Relaxed point defects in Ag2HgSnTeSe3 (Cm)

Each is one defect in a periodic cell, named by the atoms that it adds and removes. Nearby atoms may have rearranged, and its site needn't be the most stable one. Unless it was free, the lattice is the bulk crystal's, which may come from another functional.

One Ag vacancy (Ag11Hg6Se18Sn6Te6), relaxed in r2SCAN+rVV10:
47
Lattice="8.626 -4.2666 -6.1828 4.4349 -8.5331 6.2266 8.3822 -8.5331 -24.8189" pbc="T T T"
Ag 12.815 -10.816 -24.792
Ag 17.222 -15.15 -24.74
Se 19.557 -19.351 -23.442
Se 14.989 -14.999 -23.314
Se 10.597 -10.716 -23.343
Hg 14.764 -12.801 -21.664
Te 17.068 -17.047 -20.11
Te 8.322 -8.581 -20.111
Te 12.6 -13.091 -19.956
Ag 12.941 -10.651 -18.753
Se 14.785 -14.745 -17.256
Se 10.772 -10.609 -17.146
Se 6.341 -6.368 -17.109
Hg 14.903 -16.901 -15.702
Hg 10.568 -12.95 -15.725
Sn 14.919 -12.791 -15.614
Sn 10.575 -8.565 -15.592
Se 17.16 -17.088 -14.1
Se 12.84 -12.769 -14.106
Se 8.505 -8.582 -14.076
Ag 12.949 -14.767 -12.435
Ag 12.994 -10.789 -12.399
Ag 8.595 -6.581 -12.397
Ag 8.483 -10.525 -12.253
Se 10.75 -10.765 -10.953
Se 15.089 -15.031 -10.913
Se 6.398 -6.416 -10.917
Sn 10.63 -12.807 -9.384
Hg 10.664 -8.535 -9.405
Te 8.465 -8.539 -7.684
Te 4.139 -4.195 -7.685
Te 12.806 -12.769 -7.647
Ag 8.722 -6.16 -6.283
Ag 8.694 -10.873 -6.161
Se 2.156 -2.038 -4.76
Se 10.835 -10.565 -4.687
Se 6.527 -6.338 -4.743
Hg 6.384 -8.542 -3.184
Sn 6.4 -4.248 -3.23
Sn 10.77 -8.497 -3.14
Hg 10.92 -12.786 -3.043
Se 8.66 -8.558 -1.666
Se 4.325 -4.249 -1.72
Se 13.112 -12.558 -1.535
Ag 4.435 -6.177 0.07
Ag 8.91 -10.45 0.166
Sn 6.445 -8.53 3.043
